Relaxed structures from a DFT study of an N vacancy near the interface of Si4O5N2 on Si(001)

They can include metastable forms and reference structures, such as a clean host or a free molecule. Learned potentials proposed many of the starting structures, and made any amorphous part.

A periodic cell (H6N21O54Si154, charge +1), relaxed in r2SCAN:
235
Lattice="11.5491 0 0 0 11.5491 0 -0.5436 -0.5228 28.8671" pbc="T T T"
O 10.905 7.279 0.138
O 0.414 11.325 0.285
O 3.307 11.294 0.308
Si 10.318 11.372 0.461
Si 9.29 3.812 0.559
O 5.14 6.018 0.57
Si 4.552 7.526 0.641
Si 4.948 11.24 0.619
Si 2.192 3.531 0.651
Si 5.188 3.276 0.815
Si 9.472 7.418 1.009
Si 2.258 7.57 1.022
Si 1.855 11.329 1.117
Si 9.56 1.752 1.779
O 5.564 8.069 1.797
Si 9.557 9.557 1.95
Si 5.468 5.232 2.019
Si 1.785 5.503 2.017
Si 5.483 1.45 2.123
Si 1.843 1.804 2.23
Si 9.382 5.484 2.224
Si 5.541 9.651 2.274
Si 1.82 9.408 2.383
Si 7.585 1.706 3.247
Si 11.349 1.839 3.394
Si 11.402 5.54 3.428
Si 7.387 5.595 3.405
Si 7.62 9.64 3.382
Si 3.648 5.549 3.494
Si 11.338 9.442 3.512
Si 3.701 1.712 3.629
Si 3.698 9.553 3.733
Si 7.497 3.639 4.723
Si 7.5 7.599 4.698
Si 7.584 -0.075 4.81
Si 11.354 7.486 4.809
Si 11.361 11.438 4.778
Si 3.701 3.678 4.909
Si 11.376 3.682 4.852
Si 3.7 7.501 4.868
Si 3.647 11.435 5.048
Si 9.407 7.528 6.134
Si 9.476 -0.109 6.19
Si 1.746 3.676 6.229
Si 5.647 3.668 6.21
Si 9.413 3.695 6.157
Si 1.736 7.53 6.182
Si 5.642 7.551 6.18
Si 1.669 11.431 6.247
Si 5.662 11.422 6.22
Si 5.652 5.624 7.548
Si 9.42 5.626 7.538
Si 1.71 9.473 7.532
Si 5.62 9.479 7.55
Si 9.445 9.477 7.509
Si 1.727 1.778 7.609
Si 5.629 1.766 7.592
Si 9.454 1.792 7.57
Si 1.745 5.625 7.572
Si 3.682 1.758 8.921
Si 7.538 1.766 8.946
Si 3.7 5.637 8.91
Si 7.535 5.635 8.949
Si 11.356 5.637 8.923
Si 3.651 9.501 8.87
Si 7.539 9.493 8.912
Si 11.359 9.49 8.903
Si 11.367 1.786 8.956
Si -0.172 -0.153 10.312
Si 3.664 -0.161 10.285
Si 7.526 -0.152 10.322
Si -0.171 3.704 10.294
Si 3.687 3.686 10.26
Si 7.524 3.691 10.279
Si -0.171 7.594 10.273
Si 3.663 7.602 10.252
Si 7.533 7.588 10.284
Si 1.774 3.675 11.638
Si 5.599 3.701 11.632
Si 9.442 3.662 11.62
Si 9.466 7.62 11.632
Si 5.583 7.671 11.614
Si 1.767 -0.155 11.688
Si 5.569 -0.145 11.669
Si 9.459 -0.14 11.685
Si 1.752 7.572 11.656
Si 9.486 5.631 12.85
Si 5.535 5.709 12.858
Si 5.567 1.779 13.022
Si 1.759 5.604 12.97
Si 1.752 1.774 13.062
Si 9.446 1.78 13.058
Si 1.809 9.479 13.081
Si 5.619 9.538 13.117
Si 9.452 9.511 13.079
Si 7.518 5.794 14.047
Si -0.209 5.463 14.262
Si 3.692 5.693 14.327
Si -0.18 1.734 14.441
Si 3.678 1.84 14.444
Si 7.485 1.757 14.388
Si -0.146 9.44 14.4
Si 3.716 9.486 14.535
Si 7.561 9.646 14.523
Si 7.337 3.889 15.307
Si -0.117 7.392 15.544
Si 7.534 7.567 15.597
Si -0.178 -0.213 15.807
Si 3.744 -0.07 15.826
Si -0.259 3.633 15.845
Si 3.614 3.828 15.774
Si 3.735 7.505 15.885
Si 7.62 0.017 16.061
Si 9.078 3.88 16.77
Si 5.626 4.482 16.816
Si 9.492 7.104 16.782
Si 1.692 6.898 16.942
Si 1.751 0.224 17.021
H 1.735 1.725 17.047
Si 5.781 6.834 16.958
Si 1.699 4.401 17.083
Si 5.585 0.005 17.328
Si 9.68 -0.008 17.459
N 9.316 5.446 17.454
O 8.309 2.792 17.81
O 5.373 10.162 18.243
O 1.377 7.805 18.294
O 6.048 4.006 18.371
N 9.749 7.672 18.431
O 10.252 1.154 18.51
N 5.65 1.393 18.456
O 6.287 7.023 18.525
O 9.472 10.282 18.475
Si 6.901 2.647 18.626
O 1.93 3.815 18.621
Si 9.68 6.058 18.976
Si 1.848 0.002 19.352
Si 9.371 8.985 19.424
N 3.557 -0.047 19.636
O 11.074 5.516 19.618
O 3.423 8.721 19.593
Si 4.433 10.001 19.578
Si 1.819 8.435 19.702
Si 4.534 1.381 19.814
Si 7.114 7.141 19.907
Si 10.862 1.354 20.012
N 1.037 1.536 19.964
N 7.79 8.733 20.048
N 1.179 10.038 20.036
O 7.393 2.39 20.141
Si 1.903 3.086 20.069
N 8.474 5.99 20.168
N 3.463 2.577 20.608
O 1.354 7.186 20.768
O 10.37 9.045 20.767
O 5.409 9.773 20.849
O 7.565 -0.229 20.876
O 10.588 0.027 20.89
O 10.144 2.532 20.875
Si 0.505 5.786 20.86
H 6.134 6.901 20.966
O 1.289 4.357 21.063
Si 7.011 9.816 21.109
Si -0.114 10.233 21.153
Si 7.036 1.263 21.27
N 5.356 1.218 21.37
Si 8.987 5.731 21.756
H 2.879 0.543 22.085
Si 3.856 1.635 22.099
O 10.771 6.077 22.107
Si 9.31 2.687 22.272
O 8.83 4.238 22.276
O 7.982 1.774 22.485
O 8.142 6.802 22.575
O 7.303 9.33 22.645
O 0.515 10.378 22.644
O 5.648 7.425 23.364
Si 7.21 7.878 23.351
O 10.248 2.385 23.54
O 3.914 2.029 23.678
H 0.884 4.689 23.799
Si 10.962 6.476 23.896
Si 1.014 10.833 24.144
H 7.065 4.375 24.304
N 0.824 5.574 24.297
O 3.224 8.032 24.311
O 2.526 -0.143 24.369
O 9.637 5.693 24.418
O 0.089 0.493 24.667
Si 4.704 7.477 24.685
Si 3.576 0.987 24.926
Si 10.51 1.607 24.938
N 7.817 7.758 24.945
N 0.851 9.345 24.992
N 7.11 4.934 25.144
Si 10.878 8.611 25.224
O 4.602 5.984 25.342
Si 8.344 6.099 25.334
O 9.791 9.816 25.325
O 4.931 0.238 25.401
O 9.221 0.838 25.541
Si 2.195 8.446 25.513
N 5.348 8.591 25.825
O 10.985 2.744 25.97
Si 1.348 5.525 25.97
N 7.276 10.514 26.024
Si 7.02 8.809 26.077
O 3.022 1.881 26.155
Si 5.724 5.104 26.152
O 1.843 7.037 26.235
Si 8.925 10.928 26.186
O 2.453 4.401 26.324
Si 5.938 -0.102 26.649
O 10.877 7.815 26.63
O 2.919 9.389 26.595
N 5.088 3.633 26.768
N 8.846 6.119 26.946
Si 3.391 3.244 26.998
N 0.003 5.203 27.002
Si 4.403 9.101 27.158
O 6.496 1.275 27.294
Si -0.397 3.563 27.351
O 6.278 6.005 27.394
Si 10.444 6.449 27.417
O 7.422 8.342 27.582
O 9.294 10.911 27.766
Si 6.073 2.728 27.922
N 5.081 10.523 27.861
Si 7.604 6.752 27.97
O 0.717 2.776 28.197
O 4.302 7.882 28.194
O 9.88 3.572 28.308
O 7.426 3.433 28.46
H 1.193 7.3 28.534
N 3.182 2.981 28.715

A periodic cell (H6N21O54Si154, charge +1), relaxed in r2SCAN:
235
Lattice="11.5491 0 0 0 11.5491 0 -0.5436 -0.5228 28.8671" pbc="T T T"
O 10.945 7.271 0.177
O 0.393 11.344 0.295
O 3.301 11.307 0.293
Si 10.301 11.411 0.521
Si 2.231 3.549 0.626
Si 9.304 3.823 0.586
O 5.225 6.02 0.581
Si 4.615 7.517 0.645
Si 4.942 11.239 0.607
Si 5.221 3.299 0.795
Si 9.478 7.421 0.985
Si 2.309 7.573 0.989
Si 1.85 11.341 1.106
Si 9.565 1.778 1.827
O 5.572 8.07 1.84
Si 5.5 5.23 2.037
Si 1.803 5.515 1.996
Si 9.546 9.558 1.951
Si 5.486 1.46 2.1
Si 1.857 1.821 2.212
Si 9.371 5.504 2.233
Si 5.535 9.662 2.282
Si 1.825 9.406 2.356
Si 7.577 1.716 3.259
Si 11.371 1.858 3.404
Si 7.395 5.602 3.434
Si 11.411 5.553 3.413
Si 7.616 9.649 3.388
Si 3.657 5.553 3.487
Si 11.344 9.439 3.497
Si 3.709 1.719 3.616
Si 3.686 9.559 3.729
Si 7.497 3.641 4.739
Si 7.496 7.611 4.71
Si 7.581 -0.069 4.816
Si 11.357 7.49 4.806
Si 11.369 11.439 4.769
Si 3.703 3.682 4.904
Si 11.384 3.7 4.853
Si 3.699 7.505 4.864
Si 3.644 11.443 5.04
Si 9.408 7.53 6.135
Si 9.481 -0.108 6.184
Si 1.75 3.681 6.231
Si 5.641 3.669 6.216
Si 9.418 3.696 6.16
Si 1.736 7.529 6.181
Si 5.635 7.553 6.184
Si 1.669 11.432 6.245
Si 5.656 11.422 6.22
Si 9.415 5.626 7.539
Si 1.708 9.472 7.531
Si 9.442 9.478 7.508
Si 1.721 1.778 7.608
Si 5.621 1.764 7.594
Si 9.454 1.789 7.569
Si 1.743 5.626 7.576
Si 5.644 5.624 7.553
Si 5.612 9.479 7.553
Si 3.674 1.752 8.923
Si 7.533 1.76 8.945
Si 3.694 5.633 8.918
Si 11.35 5.631 8.925
Si 3.643 9.495 8.873
Si 7.534 9.489 8.911
Si 11.355 9.486 8.902
Si 11.362 1.78 8.958
Si 7.529 5.63 8.951
Si -0.181 -0.16 10.312
Si 3.653 -0.168 10.287
Si 7.517 -0.16 10.323
Si -0.182 3.697 10.296
Si 3.678 3.679 10.264
Si 7.514 3.684 10.281
Si -0.181 7.588 10.272
Si 3.653 7.596 10.258
Si 7.524 7.582 10.285
Si 9.43 3.649 11.624
Si 1.762 3.663 11.638
Si 5.588 3.688 11.637
Si 9.456 7.61 11.633
Si 5.573 7.66 11.618
Si 1.756 -0.168 11.689
Si 5.557 -0.159 11.67
Si 9.449 -0.153 11.686
Si 1.739 7.563 11.658
Si 9.473 5.62 12.852
Si 5.521 5.697 12.863
Si 5.551 1.761 13.027
Si 1.741 5.591 12.968
Si 1.738 1.76 13.061
Si 9.43 1.764 13.061
Si 1.792 9.467 13.083
Si 5.605 9.524 13.121
Si 9.44 9.498 13.082
Si 7.506 5.777 14.051
Si -0.224 5.45 14.266
Si 3.67 5.674 14.326
Si -0.193 1.717 14.44
Si 7.468 1.728 14.394
Si 3.659 1.817 14.448
Si -0.161 9.428 14.408
Si 3.696 9.468 14.535
Si 7.547 9.624 14.526
Si 7.314 3.864 15.3
Si -0.129 7.378 15.552
Si 7.519 7.547 15.606
Si -0.198 -0.223 15.814
Si 3.718 -0.095 15.832
Si -0.28 3.613 15.842
Si 3.587 3.806 15.772
Si 3.705 7.485 15.883
Si 7.599 -0.015 16.072
Si 9.053 3.85 16.762
Si 5.601 4.455 16.806
Si 9.481 7.081 16.786
Si 5.747 6.809 16.941
Si 1.728 0.186 17.041
Si 1.67 6.871 16.961
H 1.722 1.687 17.086
Si 1.673 4.374 17.088
Si 5.556 -0.038 17.334
N 9.298 5.417 17.44
Si 9.662 -0.034 17.472
O 8.281 2.767 17.809
O 5.322 10.118 18.246
O 1.356 7.755 18.328
O 6.015 3.973 18.361
N 9.754 7.628 18.443
O 10.214 1.128 18.538
N 5.627 1.353 18.458
O 6.218 6.995 18.517
O 9.49 10.237 18.469
Si 6.871 2.619 18.623
O 1.892 3.778 18.624
Si 9.652 6.013 18.968
Si 1.813 -0.049 19.376
Si 9.372 8.947 19.427
O 11.024 5.447 19.634
O 3.379 8.674 19.642
Si 4.395 9.952 19.593
N 3.525 -0.093 19.654
Si 1.772 8.382 19.745
Si 4.506 1.335 19.81
Si 7.071 7.112 19.878
Si 10.831 1.323 20.036
N 1.008 1.493 19.98
N 7.772 8.693 20.003
O 7.364 2.377 20.143
Si 1.877 3.041 20.068
N 8.409 5.931 20.128
N 1.142 9.993 20.077
N 3.446 2.547 20.592
O 7.536 -0.257 20.79
O 1.272 7.123 20.801
O 10.335 9.023 20.793
O 5.398 9.725 20.844
O 10.552 0.001 20.918
O 10.118 2.51 20.904
Si 0.445 5.707 20.888
H 6.117 6.887 20.963
O 1.253 4.293 21.073
Si 7.006 9.787 21.061
Si 7.013 1.219 21.244
Si -0.146 10.208 21.201
N 5.336 1.178 21.362
Si 8.898 5.643 21.707
H 2.859 0.555 22.105
Si 3.85 1.632 22.094
O 10.64 5.887 22.118
Si 9.254 2.644 22.285
O 8.691 4.176 22.301
O 7.968 1.676 22.475
O 8.135 6.728 22.587
O 7.366 9.323 22.587
O 0.5 10.41 22.683
O 5.678 7.478 23.321
Si 7.25 7.887 23.317
O 10.188 2.439 23.576
O 3.946 2.059 23.662
H 0.673 4.399 23.902
Si 10.668 6.126 23.936
O 10.774 7.731 24.126
H 7.172 4.414 24.223
Si 1.014 10.904 24.17
N 0.596 5.324 24.316
O 3.277 8.084 24.283
O 2.526 -0.07 24.363
O 0.077 0.57 24.675
Si 4.754 7.51 24.654
Si 3.603 1.027 24.916
N 7.872 7.785 24.895
Si 10.489 1.667 24.975
N 7.253 4.949 25.076
N 0.905 9.47 25.091
Si 8.525 6.122 25.206
O 4.706 5.999 25.282
O 4.935 0.24 25.388
Si 10.939 8.772 25.394
Si 2.222 8.467 25.475
O 9.823 9.925 25.484
O 9.205 0.921 25.608
N 5.406 8.603 25.807
Si 1.318 5.479 25.913
O 10.96 2.827 25.986
O 1.79 7.007 26.028
Si 7.084 8.831 26.033
N 7.285 10.548 26.023
Si 5.841 5.12 26.082
O 3.073 1.922 26.15
O 2.494 4.428 26.266
Si 8.901 11.021 26.272
Si 5.931 -0.098 26.644
O 2.962 9.282 26.643
N 5.155 3.672 26.727
O 10.973 7.929 26.766
N 8.977 6.162 26.857
Si 3.448 3.298 26.966
N 0.062 5.236 27.057
Si 4.469 9.064 27.161
O 6.483 1.281 27.288
O 6.386 5.999 27.338
Si -0.376 3.603 27.39
Si 10.534 6.514 27.449
O 7.512 8.357 27.528
Si 6.108 2.752 27.898
Si 7.707 6.763 27.882
N 5.091 10.516 27.857
O 9.21 11.035 27.86
O 0.757 2.778 28.171
O 4.436 7.845 28.2
O 7.486 3.417 28.423
O 9.941 3.617 28.394
H 1.269 7.291 28.487
N 3.224 3.037 28.686

A periodic cell (H6N21O54Si154, net moment 1 μB), relaxed in r2SCAN:
235
Lattice="11.5491 0 0 0 11.5491 0 -0.5436 -0.5228 28.8671" pbc="T T T"
O 10.902 7.32 0.109
O 0.402 11.343 0.274
O 3.3 11.318 0.308
Si 10.308 11.411 0.496
Si 9.291 3.836 0.557
O 5.15 6.028 0.574
Si 4.563 7.535 0.643
Si 4.94 11.259 0.629
Si 2.186 3.561 0.657
Si 5.183 3.29 0.826
Si 9.474 7.449 0.997
Si 2.268 7.583 1.017
Si 1.845 11.348 1.112
Si 9.561 1.783 1.798
O 5.567 8.082 1.801
Si 5.476 5.243 2.026
Si 1.792 5.521 2.025
Si 9.557 9.579 1.958
Si 5.484 1.462 2.127
Si 1.835 1.823 2.224
Si 9.393 5.511 2.213
Si 5.542 9.664 2.278
Si 1.82 9.423 2.375
Si 7.587 1.718 3.251
Si 11.354 1.852 3.404
Si 7.4 5.604 3.401
Si 11.407 5.554 3.429
Si 7.622 9.648 3.385
Si 3.656 5.559 3.5
Si 11.344 9.45 3.513
Si 3.696 1.723 3.623
Si 3.697 9.561 3.73
Si 7.502 3.648 4.725
Si 7.509 7.604 4.701
Si 7.592 -0.068 4.812
Si 11.363 7.494 4.816
Si 11.371 11.443 4.782
Si 3.705 3.683 4.91
Si 11.384 3.695 4.857
Si 3.705 7.51 4.872
Si 3.651 11.443 5.044
Si 9.415 7.527 6.137
Si 9.486 -0.112 6.189
Si 1.754 3.678 6.235
Si 5.652 3.67 6.21
Si 9.419 3.695 6.158
Si 1.746 7.531 6.189
Si 5.65 7.551 6.179
Si 5.667 11.422 6.216
Si 1.68 11.428 6.252
Si 5.657 5.621 7.546
Si 9.431 5.623 7.535
Si 1.727 9.471 7.54
Si 5.63 9.478 7.545
Si 9.456 9.474 7.505
Si 1.741 1.775 7.612
Si 5.638 1.763 7.587
Si 9.466 1.788 7.564
Si 1.756 5.622 7.576
Si 3.698 1.747 8.926
Si 7.549 1.753 8.938
Si 3.712 5.628 8.916
Si 7.545 5.626 8.943
Si 11.365 5.625 8.924
Si 3.67 9.491 8.879
Si 7.552 9.486 8.904
Si 11.369 9.482 8.902
Si 11.376 1.773 8.953
Si -0.162 -0.165 10.312
Si 3.691 -0.173 10.298
Si 7.541 -0.167 10.317
Si -0.158 3.69 10.291
Si 3.704 3.674 10.265
Si 7.537 3.677 10.269
Si -0.16 7.582 10.27
Si 3.68 7.587 10.262
Si 7.548 7.579 10.274
Si 9.451 3.637 11.611
Si 1.786 3.653 11.631
Si 5.622 3.684 11.63
Si 1.763 7.553 11.648
Si 9.476 7.604 11.623
Si 5.609 7.654 11.611
Si 1.781 -0.178 11.681
Si 5.602 -0.165 11.682
Si 9.468 -0.161 11.684
Si 9.499 5.609 12.832
Si 5.577 5.692 12.852
Si 5.6 1.766 13.029
Si 1.77 5.583 12.959
Si 1.767 1.748 13.05
Si 9.453 1.755 13.055
Si 1.82 9.454 13.071
Si 5.65 9.508 13.125
Si 9.46 9.486 13.078
Si 7.554 5.769 14.062
Si -0.203 5.427 14.248
Si 3.72 5.676 14.292
Si -0.169 1.693 14.424
Si 7.512 1.746 14.419
Si 3.698 1.809 14.425
Si -0.139 9.408 14.394
Si 3.729 9.46 14.518
Si 7.589 9.59 14.555
Si 7.395 3.885 15.353
Si -0.102 7.353 15.525
Si 3.645 3.806 15.722
Si 7.612 7.505 15.65
Si -0.198 -0.249 15.799
Si 3.742 -0.1 15.809
Si -0.241 3.589 15.818
Si 3.766 7.477 15.856
Si 7.613 -0.028 16.071
Si 9.136 3.843 16.832
Si 5.637 4.45 16.804
Si 5.801 6.792 16.931
Si 1.723 6.868 16.884
Si 9.585 7.034 16.863
Si 1.74 0.179 16.993
H 1.716 1.676 17.029
Si 1.724 4.37 16.997
Si 5.563 -0.035 17.326
Si 9.658 -0.065 17.459
N 9.515 5.37 17.57
O 8.305 2.769 17.847
O 1.381 7.841 18.191
O 5.322 10.125 18.245
O 6.025 3.969 18.371
O 10.194 1.096 18.532
N 5.621 1.356 18.456
O 1.992 3.696 18.495
O 6.274 6.969 18.513
N 9.87 7.624 18.508
O 9.48 10.217 18.476
Si 6.878 2.614 18.63
Si 9.857 6.015 19.103
Si 1.802 -0.039 19.319
Si 9.395 8.943 19.455
N 3.51 -0.084 19.642
Si 1.74 8.415 19.641
O 3.354 8.689 19.616
Si 4.381 9.957 19.577
Si 4.484 1.351 19.797
N 0.985 1.495 19.919
Si 7.132 7.072 19.869
Si 10.813 1.315 20.022
Si 1.845 3.037 19.961
N 7.792 8.67 20.016
N 1.109 10.013 20.012
O 7.348 2.353 20.154
N 8.501 5.929 20.156
N 3.398 2.562 20.581
Si 0.248 5.76 20.565
O 1.184 7.132 20.626
O 7.497 -0.282 20.814
O 1.061 4.338 20.773
O 10.334 9.043 20.831
O 5.379 9.695 20.828
O 10.563 0.016 20.945
O 10.087 2.507 20.872
H 6.165 6.815 20.939
Si 6.985 9.751 21.063
Si -0.13 10.219 21.191
Si 6.978 1.201 21.252
N 5.296 1.192 21.359
Si 8.879 5.63 21.762
H 2.81 0.561 22.095
Si 3.799 1.639 22.081
O 10.654 5.895 22.052
Si 9.23 2.625 22.266
O 8.656 4.145 22.28
O 7.943 1.655 22.476
O 8.056 6.693 22.605
O 7.305 9.279 22.598
O 0.561 10.389 22.655
Si 7.186 7.849 23.34
O 5.607 7.45 23.363
O 10.175 2.397 23.539
H 1.579 5.444 23.609
O 3.898 2.066 23.652
Si 10.92 6.213 23.754
O 10.716 7.808 23.933
Si 1.016 10.885 24.157
H 7.057 4.351 24.338
N 0.819 5.503 24.279
O 3.194 8.074 24.328
O 2.519 -0.081 24.378
O 9.631 5.558 24.456
O 0.052 0.531 24.636
Si 4.681 7.518 24.694
Si 3.568 1.048 24.923
Si 10.485 1.648 24.939
N 7.804 7.761 24.93
N 7.08 4.957 25.145
N 0.856 9.455 25.085
Si 8.338 6.096 25.322
Si 10.865 8.767 25.269
O 4.915 0.292 25.408
O 4.578 6.023 25.351
O 9.761 9.925 25.395
Si 2.174 8.493 25.547
O 9.195 0.921 25.593
N 5.347 8.629 25.82
O 11.003 2.776 25.954
Si 1.328 5.548 25.963
N 7.253 10.557 26.024
O 3.009 1.944 26.144
Si 7.026 8.841 26.055
Si 5.705 5.14 26.158
O 1.831 7.061 26.229
Si 8.882 11.017 26.24
O 2.455 4.463 26.359
O 10.853 7.851 26.588
O 2.929 9.402 26.633
Si 5.916 -0.067 26.655
N 5.078 3.671 26.779
N 8.832 6.146 26.934
Si 3.382 3.288 27.014
N -0.035 5.24 26.953
Si 4.419 9.12 27.174
O 6.485 1.309 27.295
Si -0.409 3.598 27.333
O 6.268 6.047 27.39
Si 10.427 6.497 27.387
O 7.431 8.379 27.561
O 9.231 10.991 27.82
Si 6.064 2.76 27.932
N 5.079 10.55 27.87
Si 7.599 6.79 27.96
O 0.72 2.845 28.188
O 4.332 7.891 28.198
O 9.864 3.581 28.282
O 7.417 3.463 28.468
H 1.199 7.3 28.529
N 3.178 3 28.723

A periodic cell (H6N21O54Si154, charge -1), relaxed in r2SCAN:
235
Lattice="11.5491 0 0 0 11.5491 0 -0.5436 -0.5228 28.8671" pbc="T T T"
O 10.83 7.328 0.103
O 0.351 11.361 0.306
O 3.248 11.322 0.355
Si 9.193 3.844 0.506
Si 10.255 11.44 0.495
O 5.059 6.035 0.591
Si 4.891 11.272 0.649
Si 2.079 3.594 0.699
Si 4.502 7.554 0.666
Si 5.022 3.288 0.793
Si 9.418 7.473 1.002
Si 2.209 7.589 1.032
Si 1.79 11.36 1.144
Si 9.516 1.807 1.797
O 5.52 8.073 1.83
Si 5.4 5.222 2.017
Si 9.53 9.592 1.968
Si 5.426 1.485 2.127
Si 1.761 5.539 2.074
Si 9.371 5.51 2.184
Si 1.798 1.833 2.259
Si 5.512 9.663 2.287
Si 1.78 9.426 2.394
Si 7.545 1.716 3.251
Si 11.311 1.851 3.418
Si 11.366 5.543 3.442
Si 7.368 5.567 3.376
Si 7.596 9.634 3.393
Si 3.63 5.556 3.533
Si 11.31 9.447 3.529
Si 3.664 1.712 3.649
Si 3.669 9.555 3.741
Si 7.491 3.632 4.732
Si 7.494 7.572 4.686
Si 7.57 -0.08 4.814
Si 11.345 7.483 4.819
Si 11.351 11.438 4.793
Si 3.696 3.67 4.933
Si 11.367 3.684 4.874
Si 3.697 7.505 4.886
Si 3.639 11.429 5.063
Si 9.403 7.498 6.134
Si 5.65 3.64 6.227
Si 9.411 3.67 6.176
Si 1.736 7.509 6.192
Si 5.65 7.524 6.183
Si 5.66 11.398 6.23
Si 9.47 11.42 6.195
Si 1.746 3.655 6.251
Si 1.667 11.41 6.263
Si 9.441 5.6 7.547
Si 1.732 9.446 7.543
Si 9.467 9.444 7.502
Si 1.748 1.748 7.629
Si 5.652 1.731 7.612
Si 9.473 1.758 7.586
Si 1.768 5.602 7.585
Si 5.672 5.596 7.558
Si 5.644 9.445 7.555
Si 3.709 1.707 8.944
Si -0.164 5.597 8.933
Si 3.728 5.596 8.924
Si -0.164 9.442 8.906
Si 7.575 9.441 8.902
Si 3.682 9.453 8.88
Si -0.156 1.735 8.976
Si 7.568 1.708 8.968
Si 7.564 5.592 8.954
Si 3.733 3.64 10.272
Si 7.575 3.644 10.282
Si -0.122 3.659 10.3
Si -0.117 7.547 10.284
Si 7.59 7.543 10.283
Si 3.712 7.554 10.271
Si -0.121 11.332 10.325
Si 3.715 11.326 10.311
Si 7.586 11.314 10.328
Si 1.824 3.612 11.65
Si 9.497 3.605 11.622
Si 5.658 3.65 11.632
Si 5.653 7.62 11.614
Si 9.524 7.555 11.637
Si 1.806 7.506 11.679
Si 1.817 11.298 11.715
Si 5.643 11.305 11.678
Si 9.519 11.31 11.7
Si 9.567 5.57 12.859
Si 5.62 5.664 12.854
Si 5.68 1.698 12.982
Si 9.524 1.7 13.028
Si 1.83 5.533 12.992
Si 1.821 1.692 13.056
Si 1.877 9.384 13.138
Si 9.548 9.411 13.118
Si 5.681 9.445 13.16
Si 7.603 5.746 14.053
Si -0.137 5.37 14.284
Si 3.791 5.636 14.314
Si -0.122 1.61 14.422
Si 3.801 1.702 14.368
Si 7.589 1.715 14.371
Si -0.064 9.258 14.486
Si 7.651 9.559 14.545
Si 3.787 9.328 14.609
Si 7.497 3.843 15.32
Si 3.821 3.695 15.617
Si 7.628 7.482 15.64
Si 0.002 7.2 15.683
Si 3.863 -0.167 15.8
Si -0.148 3.507 15.812
Si -0.079 11.213 15.798
Si 7.756 -0.024 16.025
Si 3.718 7.325 16.004
H 1.784 1.634 16.831
Si 9.232 3.831 16.813
Si 1.92 4.229 16.849
Si 5.755 4.406 16.788
Si 9.579 6.994 16.858
Si 1.861 0.152 16.959
Si 5.844 6.762 16.962
Si 5.735 -0.021 17.276
Si 1.694 6.651 17.287
Si 9.809 -0.046 17.461
N 9.427 5.357 17.581
O 8.445 2.705 17.792
O 1.484 8.242 17.998
O 5.571 10.146 18.194
O 2.335 3.435 18.259
O 6.182 3.943 18.346
N 5.819 1.344 18.418
O 10.392 1.113 18.508
O 6.377 6.959 18.516
N 9.824 7.616 18.473
O 9.54 10.245 18.452
Si 7.045 2.594 18.614
Si 9.749 6.026 19.12
Si 1.979 0.046 19.291
O 3.567 8.772 19.432
Si 9.46 8.959 19.426
N 3.702 -0.042 19.532
Si 1.946 8.596 19.498
Si 4.579 10.015 19.491
Si 1.163 5.857 19.669
Si 4.707 1.339 19.771
Si 2.168 3.046 19.821
N 1.185 1.563 19.893
O 11.094 5.569 19.887
Si 7.169 7.123 19.921
Si 11.011 1.377 20.008
N 7.874 8.709 20.036
N 1.314 10.137 20.01
O 7.52 2.333 20.132
N 8.5 6.01 20.27
O 1.56 7.295 20.445
N 3.652 2.526 20.526
O 1.705 4.485 20.478
O 10.487 9.082 20.726
O 5.496 9.785 20.802
O 7.693 -0.289 20.866
O 10.743 0.067 20.91
O 10.266 2.54 20.871
H 6.117 6.986 20.928
Si 7.092 9.776 21.091
Si 0.014 10.246 21.124
Si 7.165 1.2 21.261
N 5.487 1.155 21.36
Si 8.968 5.742 21.913
H 3.003 0.489 22.014
Si 3.964 1.596 22.031
Si 9.375 2.693 22.241
O 8.754 4.171 22.237
O 8.117 1.679 22.471
O 7.318 9.258 22.627
O 0.62 10.338 22.629
O 7.787 6.568 22.688
O 5.471 7.555 23.385
Si 7.077 7.839 23.367
H 1.319 5.544 23.497
O 3.928 2.035 23.609
O 10.275 2.463 23.555
Si 10.609 6.246 23.608
O 10.497 7.865 23.909
Si 0.98 10.845 24.135
N 0.57 5.564 24.183
O 2.473 -0.088 24.363
H 6.899 4.423 24.375
O 3.08 8.124 24.36
O -0.012 0.472 24.598
O 9.513 5.588 24.632
Si 4.568 7.589 24.717
Si 3.519 1.051 24.878
Si 10.49 1.641 24.922
N 7.662 7.782 24.981
N 0.747 9.441 25.089
N 6.944 4.976 25.219
Si 10.739 8.767 25.243
O 4.848 0.3 25.416
O 4.462 6.1 25.396
Si 8.194 6.125 25.385
O 9.662 9.947 25.423
O 9.163 0.959 25.577
Si 2.039 8.469 25.573
Si 1.12 5.534 25.849
N 5.234 8.699 25.85
O -0.47 2.692 25.986
O 2.937 1.957 26.089
Si 6.92 8.887 26.088
N 7.181 10.604 26.065
Si 5.571 5.204 26.201
O 1.69 7.016 26.198
Si 8.818 11.066 26.239
O 2.262 4.438 26.278
O 10.731 7.853 26.576
Si 5.836 -0.03 26.669
O 2.782 9.355 26.7
N 4.93 3.728 26.798
N -0.187 5.225 26.932
Si 3.234 3.317 26.958
N 8.678 6.187 27.008
Si 4.3 9.159 27.195
O 6.386 1.365 27.3
Si 11.009 3.589 27.317
Si 10.3 6.504 27.368
O 6.132 6.092 27.454
O 7.293 8.434 27.613
O 9.179 -0.496 27.829
Si 5.917 2.801 27.931
N 4.975 10.596 27.881
Si 7.465 6.847 28.012
O 9.609 3.495 28.082
O 4.27 7.951 28.256
O 0.471 2.901 28.362
H 1.138 7.267 28.539
O 7.218 3.504 28.595
N 3.017 3.012 28.683
